Relaxed structures: In3Ti on amorphous SiO2

The learned potential PET-MAD made the oxide and the electrode by melting and quenching. DFT then relaxed the atoms toward forces of 0.1 eV/Å.

A periodic stack of oxide and electrode (In38O68Si34Ti13), relaxed in r2SCAN:
153
Lattice="10.5 0 0 0 10.5 0 0 0 27.1959" pbc="T T T"
O 6.671 7.566 0.07
O 5.092 5.434 0.347
Si 3.34 8.565 0.461
Si 4.988 3.874 0.756
O 6.515 3.337 0.856
O 9.186 4.034 0.853
Si 0.077 4.889 0.961
Si 5.679 6.768 1.056
O 7.054 10.003 1.138
O 1.397 3.995 1.261
O 4.437 7.762 1.339
O 2.606 9.608 1.436
Si 7.947 3.303 1.629
O 8.352 1.752 1.799
O 2.293 1.679 1.97
O 4.02 3.742 2.057
Si 2.464 3.26 2.231
O 10.361 5.933 2.177
Si 7.834 0.307 2.304
O 6.54 6.339 2.36
Si 2.401 0.196 2.599
O 9.084 9.886 2.71
O 7.653 4.022 3.059
O 1.067 10.304 3.394
O 6.857 0.549 3.565
Si 7.198 5.492 3.58
O 3.614 0.229 3.672
Si 10.133 6.401 3.706
O 2.135 3.642 3.761
O 10.48 7.958 3.813
Si 10.225 9.53 3.788
O 8.569 6.182 4.125
O 4.657 7.656 4.309
O 6.029 5.372 4.717
O 0.705 5.664 4.673
O 10.367 2.042 4.819
Si 1.94 4.675 4.986
Si 6.596 0.499 5.159
Si 4.748 6.258 5.197
Si 3.72 0.534 5.263
O 3.354 5.435 5.265
O 9.735 9.998 5.263
O 5.181 1.254 5.481
O 6.373 9.428 5.588
Si 5.001 8.551 5.667
Si 9.5 1.01 5.8
O 2.43 1.354 5.756
O 7.885 1.185 5.909
Si 1.055 2.18 5.995
O 3.807 9.589 6.025
O 1.491 3.723 6.236
O 5.07 7.163 6.568
O 0.028 1.395 7.057
In 5.102 4.359 8.607
In 8.705 3.834 8.994
In 3.712 1.386 9.089
In 8.128 9.648 9.085
In 6.821 1.758 9.85
In 0.393 10.017 10.009
In 2.011 3.89 10.093
In 5.934 8.175 10.235
In 3.175 9.246 10.723
In 3.87 6.161 10.922
In 6.951 5.207 10.993
In 1.246 7.191 11.138
In 9.967 2.037 11.306
In 4.657 3.17 11.378
In 8.821 7.73 11.387
In 9.929 4.877 11.57
Ti 5.19 0.31 11.977
In 2.314 1.471 11.981
In 8.066 10.463 12.097
Ti 7.229 2.72 12.815
In 0.754 9.53 13.13
Ti 2.271 4.599 13.159
In 5.754 8.139 13.314
Ti 5.13 5.115 13.364
Ti 7.796 5.95 13.694
Ti 0.083 6.726 13.803
Ti 2.867 7.163 13.884
Ti 4.507 2.333 14.025
In 9.693 3.938 14.402
In 3.659 9.987 14.39
Ti 9.301 1.118 14.491
Ti 6.621 0.614 14.551
In 8.619 8.764 14.648
In 1.594 2.05 14.856
Ti 6.83 3.568 15.233
In 3.785 4.472 15.751
Ti 1.121 8.634 15.831
In 6.038 6.429 15.933
In 1.296 5.721 16.125
Ti 8.99 6.244 16.188
In 6.095 9.297 16.799
In 5.08 1.935 16.955
In 0.251 0.674 17.089
In 7.907 1.306 17.108
In 3.552 7.534 17.135
In 3.067 10.45 17.276
In 9.869 3.607 17.395
In 9.033 8.861 17.63
In 2.29 3.029 18.058
In 7.122 4.529 18.088
In 4.37 5.122 18.801
O 10.358 7.851 20.022
O 0.7 2.403 20.684
O 0.214 5.184 20.833
O 1.463 10.192 20.97
Si 10.222 6.678 21.225
Si 0.417 8.925 21.178
Si 0.107 3.701 21.514
Si 1.365 1.22 21.626
O 9.063 3.377 21.774
O 9.562 9.59 21.766
O 8.736 6.577 21.884
O 2.709 1.967 22.197
O 0.732 7.62 22.172
O 6.511 3.197 22.411
O 3.585 7.29 22.53
O 6.383 7.723 22.628
O 8.181 1.015 22.685
Si 8.01 2.601 22.707
O 0.356 1.033 22.893
O 0.953 3.77 22.906
O 3.373 4.659 22.913
Si 9.5 0.145 22.981
Si 7.685 6.855 23.097
Si 2.491 3.303 23.157
Si 4.928 7.81 23.348
O 7.043 5.509 23.687
Si 3.33 6.102 23.678
Si 6.633 3.984 23.872
O 4.722 9.3 23.919
O 8.011 3.162 24.262
O 8.449 7.583 24.311
O 9.495 9.973 24.423
O 4.684 6.622 24.49
O 2.85 2.831 24.656
O 2.096 6.103 24.727
O 5.364 3.7 24.79
O 4.78 1.104 25.117
Si 9.404 8.553 25.176
Si 4.297 2.613 25.348
O 0.358 7.91 25.348
Si 4.987 10.028 25.338
O 6.513 9.752 25.786
Si 1.304 6.776 25.986
O 4.002 9.434 26.464
O 8.804 8.856 26.644
O 0.396 5.683 26.774
O 4.173 2.959 26.903
O 2.316 7.486 27.026
Si 7.254 9.053 27.043

A periodic stack of oxide and electrode (In38O68Si34Ti13), relaxed in r2SCAN:
153
Lattice="10.5 0 0 0 10.5 0 0 0 27.8059" pbc="T T T"
O 5.356 9.367 0.019
O 4.799 2.079 0.258
O 7.876 9.048 0.74
Si 9.28 8.245 0.967
Si 6.407 9.508 1.219
O 2.72 0.9 1.266
Si 5.395 1.934 1.748
O 10.175 9.339 1.705
O 6.218 0.54 1.843
O 9.479 6.889 1.885
O 6.012 3.368 2.31
O 6.131 8.37 2.311
O 0.597 1.022 2.519
O 3.746 4.994 2.645
O 1.595 6.676 2.551
Si 2.202 1.336 2.775
O 4.092 2.209 2.832
Si 10.136 10.341 2.94
Si 0.043 6.302 2.983
O 10.486 4.685 3.149
Si 4.651 3.766 3.191
Si 2.976 6.287 3.321
O 8.674 0.428 3.422
O 1.796 2.793 3.48
O 4.053 7.482 3.472
Si 5.57 7.981 3.738
O 2.736 0.203 3.852
Si 0.436 3.452 4.118
O 0.215 9.563 4.232
O 9.564 2.635 4.457
O 6.476 6.865 4.524
O 10.16 6.885 4.451
O 5.721 9.32 4.648
O 4.893 4.037 4.746
Si 8.605 1.356 4.778
O 2.516 5.972 4.825
O 7.053 1.735 5.189
Si 3.032 0.163 5.448
O 4.171 1.35 5.594
O 1.01 3.919 5.574
Si 0.124 9.974 5.79
O 9.361 0.504 5.968
Si 1.897 5.17 6.069
Si 6.825 6.733 6.124
Si 10.027 7.033 6.054
O 1.551 0.195 6.176
Si 5.706 1.579 6.158
Si 5.401 9.328 6.25
O 3.761 9.385 6.204
Si 4.857 4.32 6.353
O 8.442 6.647 6.4
O 10.307 8.567 6.549
O 5.965 5.466 6.673
O 3.305 4.673 6.821
O 0.743 6.142 6.756
O 6.141 8.03 6.872
O 5.983 0.177 6.953
O 5.492 2.956 7.005
In 7.938 3.889 9.626
In 3.588 7.481 9.692
In 2.547 3.582 10.011
In 0.724 7.889 9.958
In 5.114 4.789 10.303
In 4.298 10.422 10.328
In 9.588 10.158 10.822
In 8.674 6.358 10.928
In 1.791 1.138 11.172
In 6.414 1.775 11.22
In 7.053 8.705 11.246
In 1.127 5.399 11.663
In 9.415 2.605 11.827
In 4.812 6.921 12.347
In 2.325 8.636 12.532
In 3.907 3.205 12.682
In 6.935 4.711 12.697
In 5.29 10.063 13.126
In 9.778 8.031 13.159
Ti 8.033 0.113 13.266
Ti 0.227 0.226 13.368
Ti 1.163 3.081 13.713
Ti 9.556 5.144 13.694
Ti 2.81 0.708 13.916
Ti 6.236 2.271 14.118
Ti 7 7.492 14.255
In 9.02 2.328 14.803
In 2.004 5.939 14.771
Ti 4.149 8.213 14.95
In 4.971 5.22 14.953
Ti 1.42 8.77 15.381
Ti 3.132 3.026 15.555
Ti 7.681 4.62 15.814
In 9.213 9.764 15.837
Ti 0.99 1.171 15.883
In 6.34 10.201 15.856
In 9.431 6.813 16.075
Ti 0.265 4.076 16.249
In 3.563 0.194 16.652
In 5.794 2.608 16.846
In 6.158 7.102 16.946
In 3.266 7.779 17.539
In 3.392 4.901 17.724
In 9.47 1.927 17.822
In 0.667 9.608 18.076
In 1.971 2.342 18.275
In 0.886 6.432 18.345
In 8.991 4.778 18.599
In 6.24 4.886 18.919
In 7.109 1.382 19.191
In 4.43 2.65 19.699
Si 0.16 9.625 20.615
O 7.389 0.338 20.904
O 0.17 0.712 21.072
O 6.751 8.267 21.241
O 9.302 8.985 21.267
O 1.478 8.984 21.353
Si 7.786 9.503 21.631
O 2.555 6.636 21.815
O 5.121 6.176 21.859
O 4.151 8.65 21.868
Si 5.51 7.754 22.123
Si 2.596 8.225 22.192
O 0.959 2.843 22.269
Si 0.392 1.348 22.522
O 3.225 4.204 22.46
Si 3.706 5.745 22.547
Si 1.846 3.787 23.23
O 7.649 9.712 23.258
O 1.338 0.453 23.557
O 9.626 1.243 23.587
O 1.004 5.107 23.68
O 5.921 7.855 23.693
O 2.364 8.318 23.808
O 3.812 6.173 24.12
Si 6.832 8.971 24.43
O 2.205 2.991 24.59
Si 0.112 0.455 24.677
Si 3.018 7.34 24.937
O 9.931 6.694 25.061
Si 0.667 5.649 25.185
O 10.204 9.483 25.198
O 5.816 9.914 25.294
O 7.885 8.287 25.456
Si 9.467 8.115 25.721
O 1.887 6.544 25.784
O 0.408 1.509 25.889
Si 1.326 2.863 25.951
O 3.898 8.214 25.966
O 0.497 4.279 26.09
Si 4.656 9.582 26.384
O 3.577 0.292 26.575
O 2.375 2.642 27.154
O 9.796 7.926 27.291
Si 3.331 1.456 27.685
